Relaxed structures from a DFT study of randomly placed interstitial O atoms in Ru (P63/mmc); 12.0 per 100 lattice sites

They can include metastable forms, forms that only their symmetry keeps from distorting, and reference structures, such as a clean host or a free molecule. Many lattices were held, and may come from another functional. Learned potentials proposed many of the starting structures, and made any amorphous part.

A periodic cell (23 O and 192 Ru atoms), relaxed in PBEsol with the lattice free:
215
Lattice="5.529 -9.5117 -8.9639 10.9227 0.0067 8.871 -5.5013 -9.4501 8.9144" pbc="T T T"
O 6.992 -10.302 -6.317
Ru 5.415 -11.088 -5.45
Ru 4.104 -8.67 -5.488
Ru 6.658 -8.641 -5.354
O 4.121 -13.429 -3.921
Ru 8.312 -7.933 -3.654
Ru 2.789 -7.913 -3.36
Ru 5.705 -12.54 -3.252
Ru 4.096 -10.278 -3.309
Ru 6.896 -10.285 -3.286
Ru 9.618 -10.272 -3.307
Ru 5.46 -7.892 -3.315
Ru 4.18 -5.525 -3.336
Ru 2.588 -12.514 -3.158
O 8.274 -7.936 -1.772
Ru 4.148 -13.458 -1.362
Ru 7.025 -13.44 -1.312
Ru 8.267 -11.088 -1.19
Ru 10.988 -11.06 -1.186
Ru 5.516 -11.046 -1.2
Ru 1.413 -8.74 -1.176
Ru 4.109 -8.676 -1.151
Ru 2.842 -6.314 -1.165
Ru 5.499 -6.343 -1.157
Ru 4.145 -3.992 -1.175
Ru 1.403 -3.93 -1.161
Ru 2.718 -15.759 -1.121
Ru 1.353 -13.382 -1.062
Ru 2.714 -11.042 -1.104
Ru 12.344 -8.65 -1.134
Ru 6.702 -8.779 -1.049
Ru 9.803 -8.796 -0.985
Ru 8.236 -6.17 -1.018
O 9.808 -13.448 0.38
O 3.929 -13.408 0.536
O 15.095 -8.646 0.511
Ru 2.757 -17.411 0.729
Ru 1.394 -0.811 0.73
Ru 5.871 -13.23 0.784
Ru 0.076 -8.079 0.947
Ru 1.622 -5.404 0.904
Ru 5.478 -3.329 0.942
Ru 6.956 -10.271 0.981
Ru 4.004 -10.2 0.976
Ru 8.211 -7.943 1.009
Ru 2.672 -7.838 0.967
Ru 5.47 -7.84 1.007
Ru 6.793 -5.507 0.982
Ru 9.681 -5.491 0.995
Ru 2.762 -3.145 1.017
Ru 1.338 -14.975 1.114
Ru 11.146 -12.285 1.115
Ru 1.402 -10.205 1.062
Ru 9.586 -10.236 1.131
Ru 12.334 -10.124 1.123
Ru 10.997 -7.874 1.126
Ru 4.143 -5.526 1.078
Ru 0.072 -3.108 1.111
Ru 4.132 -15.243 1.2
Ru -0.053 -12.677 1.157
Ru 8.286 -12.548 1.172
Ru 15.096 -10.427 1.231
Ru 0.213 -17.253 1.272
Ru 6.783 -15.404 1.29
Ru 2.435 -12.506 1.27
Ru 13.561 -7.763 1.276
O 5.413 -11.485 1.463
O 0.176 -6.334 1.742
O 2.785 -17.498 2.653
Ru -1.376 -8.678 2.946
Ru 4.027 -8.565 2.924
Ru 8.235 -6.282 2.857
Ru 7.061 -13.612 3.152
Ru 5.452 -10.714 3.241
Ru 9.555 -8.668 3.209
Ru 6.823 -8.621 3.159
Ru 5.473 -6.303 3.213
Ru 6.795 -3.997 3.181
Ru 9.657 -3.974 3.193
Ru -1.396 -3.787 3.162
Ru 3.88 -13.536 3.265
Ru 8.18 -11.073 3.274
Ru -0.006 -10.995 3.31
Ru 2.622 -11.036 3.283
Ru 10.967 -11.009 3.333
Ru 12.328 -8.677 3.298
Ru 10.967 -6.253 3.253
Ru 13.702 -6.275 3.342
Ru 2.701 -6.248 3.326
Ru 4.108 -3.959 3.337
Ru 1.389 -3.949 3.328
Ru 4.363 -18.334 3.444
Ru 5.428 -15.876 3.424
Ru -0.047 -15.761 3.41
Ru 2.689 -15.671 3.422
Ru -1.353 -13.431 3.413
Ru 1.288 -13.442 3.386
Ru 9.604 -13.355 3.429
Ru 13.676 -11.038 3.35
Ru 1.332 -8.633 3.369
Ru 8.173 -15.896 3.459
Ru 2.948 -1.678 3.495
Ru 12.305 -13.448 3.696
Ru 0.008 -6.29 3.668
Ru 5.528 -1.594 3.716
O 5.522 -12.632 3.796
O 8.286 -6.263 4.775
O -2.76 -10.933 4.934
O -1.519 -8.655 4.863
O 4.052 -8.709 4.87
Ru 8.231 -3.168 5.091
Ru 4.109 -10.674 5.202
Ru 9.516 -10.381 5.347
Ru 11.179 -7.738 5.291
Ru 7.976 -8.097 5.406
Ru 8.161 -17.373 5.543
Ru 2.671 -12.698 5.522
Ru 8.165 -12.64 5.492
Ru 1.403 -10.283 5.535
Ru 6.758 -10.314 5.455
Ru 12.306 -10.236 5.482
Ru 4.079 -5.553 5.455
Ru 12.373 -5.469 5.488
Ru 6.682 -5.427 5.544
Ru 2.743 -3.149 5.49
Ru 5.513 -17.417 5.57
Ru 6.821 -15.072 5.583
Ru 1.352 -15.026 5.569
Ru 4.08 -15.022 5.58
Ru 9.499 -14.981 5.601
Ru 0.032 -12.636 5.569
Ru 10.911 -12.563 5.585
Ru 5.545 -7.776 5.632
Ru 1.391 -5.472 5.612
Ru 9.822 -5.402 5.581
Ru 5.54 -3.177 5.565
Ru 10.958 -3.128 5.551
Ru 12.313 -14.969 5.674
Ru -2.709 -12.75 5.655
Ru 0.069 -7.853 5.736
Ru -2.998 -7.764 5.734
Ru 2.569 -7.759 5.673
Ru 6.861 -0.756 5.675
Ru 5.442 -12.764 5.769
Ru -1.116 -10.338 5.776
Ru -1.431 -5.716 5.756
O 9.713 -8.611 6.107
O 8.179 -3.013 7.001
O 4.108 -10.19 7.054
Ru 4.114 -3.948 7.426
Ru 9.534 -18.063 7.518
Ru 8.122 -6.392 7.539
Ru 9.735 -13.493 7.645
Ru 8.219 -10.874 7.59
Ru 11.219 -6.444 7.584
Ru 8.196 -15.787 7.744
Ru 6.713 -13.547 7.689
Ru 1.358 -13.44 7.749
Ru -2.741 -11.085 7.723
Ru 6.831 -8.73 7.696
Ru 5.435 -6.266 7.661
Ru 5.47 -15.802 7.781
Ru 10.902 -15.777 7.766
Ru 4.073 -13.448 7.778
Ru 0.056 -11.074 7.789
Ru 10.967 -11.045 7.778
Ru 1.382 -8.696 7.786
Ru -4.218 -8.598 7.763
Ru -1.386 -8.649 7.77
Ru 0.009 -6.276 7.831
Ru 2.64 -6.277 7.8
Ru 6.734 -3.998 7.839
Ru 9.681 -3.902 7.803
Ru 10.891 -1.611 7.75
Ru 2.62 -11.149 7.864
Ru 5.604 -11.142 7.855
Ru 4.057 -8.446 7.88
Ru 9.575 -8.728 8
Ru 8.178 -1.331 7.967
O 8.23 -12.616 8.414
O 9.69 -5.724 8.508
Ru 6.999 -5.768 9.728
Ru -1.543 -10.176 9.793
Ru 9.575 -10.362 9.912
Ru 4.113 -10.264 9.927
Ru 1.465 -10.227 9.88
Ru 6.852 -10.213 9.915
Ru -0.033 -7.978 9.933
Ru 5.501 -7.986 9.876
Ru 8.157 -7.937 9.914
Ru 8.237 -3.048 9.95
Ru 6.828 -14.995 10.016
Ru 2.72 -12.678 9.955
Ru 5.473 -12.662 9.953
Ru 2.638 -7.968 9.98
Ru 9.599 -14.979 10.072
Ru 3.68 -5.58 10.129
Ru 8.191 -12.727 10.314
Ru 9.389 -5.448 10.417
O -0.081 -11.037 10.705
O 5.409 -6.213 10.733
O 6.8 -4.147 10.746
Ru 8.193 -10.936 11.899
Ru 2.601 -11.112 11.995
Ru 5.619 -11.124 11.998
Ru 4.093 -8.47 12.082
Ru 6.766 -13.418 12.244
Ru 6.784 -8.625 12.172
Ru 1.352 -8.699 12.362
Ru 8.008 -6.3 12.379
Ru 5.393 -6.261 12.672
O 4.117 -10.242 12.818
Ru 5.367 -7.902 14.523
Ru 6.601 -10.125 14.597
Ru 4.029 -10.246 14.737

A periodic cell (23 O and 192 Ru atoms), relaxed in PBEsol with the lattice free:
215
Lattice="-8.1729 9.4651 -4.4156 -2.7974 4.7356 13.3902 10.96 9.4934 -0.0566" pbc="T T T"
O -6.846 10.236 -3.762
Ru -5.149 11.202 -3.626
Ru -2.543 11.111 -3.453
Ru -1.306 13.423 -3.276
Ru -4.009 13.469 -3.333
Ru 2.746 15.748 -3.291
Ru 0.029 15.749 -3.228
Ru 1.426 18.108 -3.242
Ru -6.871 8.437 -3.078
Ru 1.309 13.453 -3.002
O -5.603 11.106 -1.66
Ru -3.861 10.159 -1.585
Ru 4.171 10.273 -1.546
Ru 2.863 12.597 -1.425
Ru 5.525 12.654 -1.282
Ru -2.648 3.126 -1.2
Ru -4.068 5.54 -1.225
Ru -1.306 5.533 -1.246
Ru -2.715 7.898 -1.216
Ru -0.003 7.938 -1.193
Ru 2.762 7.949 -1.155
Ru -1.342 10.283 -1.178
Ru 1.392 10.256 -1.188
Ru 4.171 14.972 -1.193
Ru -5.408 7.824 -1.115
Ru 6.858 10.469 -1.09
Ru -2.692 12.63 -1.131
Ru -0.079 12.585 -1.064
Ru -1.371 14.965 -1.066
Ru 1.363 15.011 -1.058
Ru 0.024 17.344 -1.063
Ru 2.698 17.255 -1.089
Ru 1.338 19.539 -0.956
Ru -7.052 10.088 -0.871
Ru -5.425 12.907 -0.913
O -4.129 10.225 0.335
O 4.245 10.411 0.358
O 2.904 12.594 0.483
Ru 6.975 13.455 0.717
Ru -1.275 3.994 0.847
Ru -2.695 6.343 0.763
Ru 0.065 6.381 0.84
Ru 1.597 4.03 0.922
Ru 8.22 10.813 0.949
Ru 2.839 6.377 0.967
Ru 1.259 8.688 0.99
Ru 2.783 15.721 1.039
Ru -0.045 15.813 1.04
Ru 5.563 15.765 0.963
Ru 4.139 17.839 0.988
Ru 5.517 6.306 1.134
Ru 4.156 8.59 1.142
Ru -1.395 8.702 1.05
Ru -0.078 11.013 1.121
Ru -1.408 13.384 1.131
Ru 1.193 13.436 1.061
Ru -1.356 18.152 1.147
Ru 6.82 8.683 1.191
Ru 2.509 10.81 1.183
Ru 5.769 11.243 1.205
Ru -5.503 11.298 1.244
Ru -4.063 13.495 1.189
Ru 4.44 13.556 1.176
Ru -2.706 15.806 1.159
Ru 1.367 18.111 1.225
Ru -0.297 1.589 1.282
Ru -4.123 8.526 1.256
Ru -8.344 10.976 1.267
Ru -2.682 11.135 1.274
Ru -6.737 13.441 1.413
O -6.814 10.031 1.974
O -2.893 6.324 2.73
O 7.005 13.447 2.709
Ru -1.128 5.436 2.801
Ru 8.622 12.385 2.779
Ru 0.198 3.327 2.853
Ru 1.409 5.607 2.853
Ru 2.738 12.642 2.934
Ru 1.337 15.023 2.938
Ru 4.153 10.322 3.021
Ru -0.179 7.824 3.122
Ru 2.895 7.813 3.174
Ru 4.14 5.561 3.317
Ru 5.472 7.914 3.323
Ru 6.864 10.237 3.339
Ru 1.297 10.37 3.264
Ru 0.009 12.623 3.291
Ru -1.364 15.008 3.277
Ru 4.018 15.092 3.322
Ru 0.01 17.382 3.337
Ru -5.549 7.924 3.45
Ru -1.397 10.279 3.434
Ru -2.76 12.641 3.377
Ru -4.066 15.009 3.373
Ru 2.742 17.324 3.364
Ru -2.703 17.377 3.375
Ru 1.381 19.706 3.447
Ru -2.796 8.157 3.483
Ru -4.167 10.317 3.483
Ru 5.384 12.631 3.468
Ru -5.45 12.674 3.482
Ru -8.166 12.513 3.599
Ru 6.48 15.106 3.57
Ru -6.844 10.252 3.886
O 1.357 8.575 4.105
O -0.021 3.233 4.746
O -1.504 5.407 4.731
O 8.261 12.623 4.726
O 1.236 5.694 4.793
O 2.759 12.631 4.831
O 1.445 14.795 4.837
O 3.951 10.306 4.924
O -6.749 14.991 5.088
Ru -3.053 6.54 5.425
Ru -1.419 13.191 5.438
Ru -2.81 15.899 5.432
Ru 0.04 16.002 5.489
Ru -4.187 8.788 5.646
Ru -2.83 11.084 5.642
Ru 5.295 15.909 5.612
Ru -4.076 18.223 5.593
Ru -1.362 18.213 5.556
Ru 1.343 18.209 5.597
Ru 2.884 6.417 5.667
Ru -1.415 8.742 5.705
Ru 8.168 10.866 5.694
Ru -0.125 10.998 5.705
Ru -5.433 11.128 5.739
Ru 5.578 11.109 5.673
Ru -4.112 13.451 5.651
Ru 6.721 13.481 5.689
Ru 4.182 13.592 5.708
Ru 2.761 15.925 5.711
Ru 4.039 18.17 5.701
Ru 0.016 20.531 5.666
Ru -0.23 6.516 5.801
Ru 4.115 8.554 5.753
Ru -8.299 11.041 5.785
Ru -6.864 13.213 5.838
Ru 1.13 13.188 5.847
Ru -9.578 13.309 5.754
Ru -5.254 15.946 5.809
Ru 2.4 10.974 5.893
Ru -1.347 3.904 6.034
Ru 1.335 8.638 6.054
O -1.377 14.925 6.272
O -2.546 6.208 7.242
Ru 1.415 5.638 7.611
Ru 5.324 12.561 7.704
Ru 6.607 15.229 7.738
Ru -2.902 17.27 7.7
Ru 0.105 17.294 7.682
Ru -1.376 19.922 7.719
Ru -4.138 10.316 7.827
Ru 6.81 10.277 7.841
Ru 8.328 12.472 7.814
Ru 2.667 12.616 7.845
Ru -6.728 14.976 7.827
Ru 4.025 15.11 7.787
Ru 2.689 17.426 7.814
Ru 1.332 19.743 7.846
Ru 2.79 7.879 7.919
Ru -5.607 7.953 7.866
Ru -2.802 8.036 7.913
Ru -6.885 10.289 7.895
Ru -1.444 10.306 7.857
Ru 4.08 10.273 7.878
Ru -8.272 12.6 7.906
Ru -5.46 12.633 7.887
Ru -2.778 12.631 7.868
Ru -0.118 12.619 7.929
Ru -4.04 14.977 7.887
Ru 1.288 14.997 7.859
Ru -5.453 17.463 7.866
Ru 0.053 22.062 7.943
Ru -0.078 7.901 7.953
Ru 1.262 10.275 7.994
Ru -1.095 5.347 8.101
Ru -1.41 14.966 8.187
O 6.828 13.457 8.527
O -1.404 18.161 8.484
Ru 4.072 13.458 9.697
Ru -4.336 8.796 9.906
Ru 1.337 13.372 9.947
Ru 2.728 15.855 9.912
Ru -2.769 6.118 9.98
Ru -1.24 8.841 9.971
Ru -5.485 11.086 10.015
Ru -2.769 11.089 10.032
Ru 2.714 11.097 10.02
Ru 5.396 11.128 10.043
Ru -6.869 13.314 9.962
Ru -4.142 13.433 10.028
Ru -0.014 15.824 9.982
Ru 5.421 15.814 9.974
Ru 1.358 18.182 9.996
Ru 4.053 18.151 9.98
Ru 1.389 8.72 10.096
Ru -8.267 11.036 10.068
Ru -0.04 11.107 10.105
Ru -1.412 13.379 10.113
Ru -2.777 15.824 10.123
Ru -0.115 6.435 10.229
Ru 6.814 13.418 10.436
O -2.8 7.922 10.657
O 4.044 13.424 11.6
Ru -1.386 5.494 12.1
Ru 0.041 8.035 12.223
Ru -1.359 10.316 12.204
Ru 1.392 10.271 12.26
Ru 4.073 10.285 12.291
Ru 6.824 15.056 12.271
Ru 2.555 12.526 12.408
Ru -2.693 7.829 12.544
Ru 5.526 12.573 12.502

A periodic cell (23 O and 192 Ru atoms), relaxed in PBEsol with the lattice free:
215
Lattice="1.3649 -2.3684 13.3833 -12.2513 -7.0942 -0.0016 6.8472 -11.895 -4.4731" pbc="T T T"
Ru -5.031 -17.101 -3.868
O 1.484 -13.516 -3.898
O 5.512 -10.987 -3.846
Ru -1.257 -15.119 -3.572
Ru -0.113 -12.582 -3.227
Ru 2.967 -12.506 -3.2
Ru -4.036 -14.907 -3.109
Ru 3.949 -10.099 -3.138
Ru -2.63 -17.406 -2.936
O -0.032 -10.812 -2.484
O -5.374 -17.373 -1.942
O 5.534 -12.63 -1.925
O -1.259 -14.898 -1.683
O 1.303 -14.843 -1.682
O -5.377 -12.672 -1.69
Ru -2.819 -6.467 -1.349
Ru 0.113 -6.447 -1.325
Ru 1.405 -4.004 -1.251
Ru 2.784 -6.366 -1.237
Ru -8.133 -11.111 -1.076
Ru -4.032 -8.736 -1.058
Ru -5.423 -15.669 -0.958
Ru 4.004 -13.44 -0.984
Ru 2.702 -10.963 -1.003
Ru -6.792 -8.831 -1.046
Ru 1.382 -8.654 -0.995
Ru 4.08 -8.636 -1.049
Ru -3.946 -18.269 -0.93
Ru -2.777 -15.855 -0.86
Ru -6.937 -13.516 -0.933
Ru -1.302 -13.13 -0.854
Ru 1.372 -13.094 -0.874
Ru -2.671 -10.993 -0.898
Ru 5.327 -10.95 -0.888
Ru -5.386 -10.925 -0.885
Ru 0.022 -16.074 -0.798
Ru -3.867 -13.499 -0.831
Ru 0.017 -10.925 -0.57
Ru -1.384 -8.658 -0.644
O -1.36 -5.598 -0.391
O -5.436 -6.329 0.406
Ru -1.317 -1.052 0.618
Ru 1.386 -5.539 0.688
Ru -10.842 -7.96 1.026
Ru -5.453 -3.581 0.978
Ru -6.756 -14.962 1.128
Ru 1.331 -14.939 1.146
Ru 5.496 -12.659 1.134
Ru -8.205 -12.643 1.104
Ru -9.532 -10.28 1.12
Ru 4.056 -10.25 1.127
Ru 2.684 -7.824 1.072
Ru -5.409 -17.359 1.17
Ru -2.687 -17.425 1.183
Ru -4.094 -15.027 1.215
Ru -1.367 -14.963 1.218
Ru -5.435 -12.643 1.201
Ru -2.698 -12.579 1.235
Ru 2.749 -12.547 1.179
Ru -6.834 -10.291 1.153
Ru -4.047 -10.238 1.212
Ru -8.186 -7.965 1.183
Ru 0.052 -7.834 1.225
Ru -2.666 -3.171 1.233
Ru 0.026 -3.178 1.167
Ru 0.035 -12.603 1.272
Ru 1.424 -10.157 1.292
Ru -5.443 -8.073 1.277
Ru -2.746 -7.894 1.31
Ru -1.391 -10.239 1.362
Ru -6.961 -5.582 1.426
Ru -3.908 -5.577 1.393
Ru -1.345 -5.518 1.551
O 1.39 -5.559 2.602
Ru 4.09 -8.668 3.002
Ru 2.551 -15.942 3.08
Ru -1.366 -18.332 3.241
Ru -0.004 -15.827 3.201
Ru 4.103 -13.205 3.218
Ru -4.089 -18.222 3.273
Ru -5.449 -15.769 3.313
Ru -2.729 -15.823 3.276
Ru 6.825 -13.452 3.33
Ru -6.81 -13.43 3.296
Ru -4.054 -13.437 3.318
Ru -1.343 -13.357 3.303
Ru 1.42 -13.365 3.329
Ru -8.16 -11.086 3.339
Ru -5.44 -11.081 3.331
Ru 5.471 -11.083 3.269
Ru -2.728 -11.069 3.388
Ru 0.043 -11.025 3.389
Ru 2.741 -11.04 3.366
Ru -9.54 -8.725 3.356
Ru -6.798 -8.74 3.351
Ru -4.074 -8.725 3.388
Ru -1.326 -8.702 3.433
Ru 1.382 -8.66 3.406
Ru -8.167 -6.394 3.496
Ru -5.454 -6.403 3.461
Ru -2.727 -6.378 3.477
Ru -0.054 -6.429 3.544
Ru 2.888 -6.423 3.464
Ru -4.03 -4.004 3.495
Ru -1.353 -3.877 3.465
Ru 1.395 -3.833 3.469
Ru 0.148 -1.642 3.467
O 4.108 -15.056 3.785
O 4.091 -8.727 4.908
Ru 0.056 -17.627 5.202
Ru -2.706 -17.62 5.337
Ru 1.506 -14.923 5.349
Ru -1.291 -14.82 5.264
Ru -5.47 -17.342 5.375
Ru -4.156 -14.951 5.42
Ru -5.42 -12.709 5.455
Ru -2.7 -12.632 5.495
Ru 0.012 -12.604 5.51
Ru -9.482 -10.353 5.53
Ru -6.831 -10.278 5.451
Ru -4.021 -10.275 5.461
Ru -1.353 -10.295 5.545
Ru -5.447 -7.962 5.539
Ru -8.119 -7.949 5.541
Ru -4.067 -5.591 5.55
Ru 0.141 -3.078 5.535
Ru -2.91 -3.007 5.511
Ru -4.221 -19.696 5.589
Ru -8.125 -12.642 5.562
Ru 2.726 -12.612 5.561
Ru 5.462 -12.604 5.568
Ru 1.415 -10.276 5.576
Ru -10.928 -7.868 5.569
Ru -2.727 -7.937 5.586
Ru 0.024 -7.95 5.598
Ru -1.348 -5.697 5.557
Ru -6.821 -5.647 5.639
Ru 1.402 -5.547 5.631
Ru -6.652 -14.914 5.687
Ru 4.252 -14.944 5.705
Ru 4.113 -10.469 5.706
Ru 2.607 -7.828 5.74
O -2.611 -15.896 6.204
O 0.029 -15.931 6.175
O -1.41 -3.919 6.353
Ru -5.425 -11.1 7.323
Ru -9.535 -8.742 7.422
Ru -4.339 -17.975 7.538
Ru 2.811 -15.599 7.485
Ru 1.381 -13.437 7.645
Ru 6.792 -13.421 7.572
Ru 0.014 -11.068 7.647
Ru -1.416 -13.455 7.656
Ru -4.083 -13.422 7.713
Ru -8.118 -11.094 7.719
Ru -2.727 -11.113 7.672
Ru 2.741 -11.09 7.742
Ru -6.82 -8.777 7.672
Ru -4.067 -8.778 7.657
Ru -1.328 -8.745 7.703
Ru -5.418 -6.396 7.67
Ru -2.708 -6.366 7.718
Ru -2.04 -18.369 7.791
Ru 1.668 -17.599 7.777
Ru -5.475 -15.787 7.796
Ru -6.785 -13.422 7.773
Ru 4.152 -13.361 7.763
Ru 1.376 -8.737 7.776
Ru 4.121 -8.706 7.825
Ru 0.046 -6.406 7.782
Ru 2.779 -6.318 7.793
Ru 1.451 -3.969 7.763
O -0.297 -17.533 7.893
Ru 5.416 -11.089 7.862
Ru -2.661 -15.811 8.134
Ru -0.048 -15.576 8.141
Ru -1.029 -4.087 8.225
O -5.463 -11.195 9.228
O -9.541 -8.782 9.34
Ru -0.102 -12.706 9.667
Ru -2.667 -8.086 9.73
Ru -5.428 -7.914 9.702
Ru -4.22 -5.397 9.749
Ru -4.134 -15.006 9.785
Ru -1.422 -10.285 9.791
Ru 1.51 -10.236 9.838
Ru -2.689 -12.695 9.935
Ru 2.863 -12.559 9.894
Ru 0.039 -7.976 9.905
Ru -5.391 -17.361 9.969
Ru -6.775 -15.027 9.977
Ru -8.084 -12.709 9.996
Ru -3.909 -10.379 9.985
Ru 4.085 -10.287 9.988
Ru 2.743 -7.941 9.966
Ru -1.215 -5.657 9.972
Ru 1.405 -5.617 9.979
Ru -9.454 -10.587 10.081
Ru -6.903 -10.298 10.111
Ru -7.973 -7.877 10.063
Ru 0.183 -3.184 10.134
Ru -1.389 -14.961 10.232
Ru -5.426 -12.87 10.168
O -2.862 -6.407 10.691
O 0.041 -11.106 10.793
O -5.38 -7.529 11.676
Ru -3.945 -8.854 11.842
Ru -9.549 -8.942 12.049
Ru 0.045 -6.243 12.124
Ru -6.583 -9.005 12.202
Ru 1.513 -4.169 12.177
Ru -1.443 -4.087 12.17
Ru -8.122 -11.18 12.264
Ru -2.601 -6.469 12.594
O -8.049 -8.079 12.984
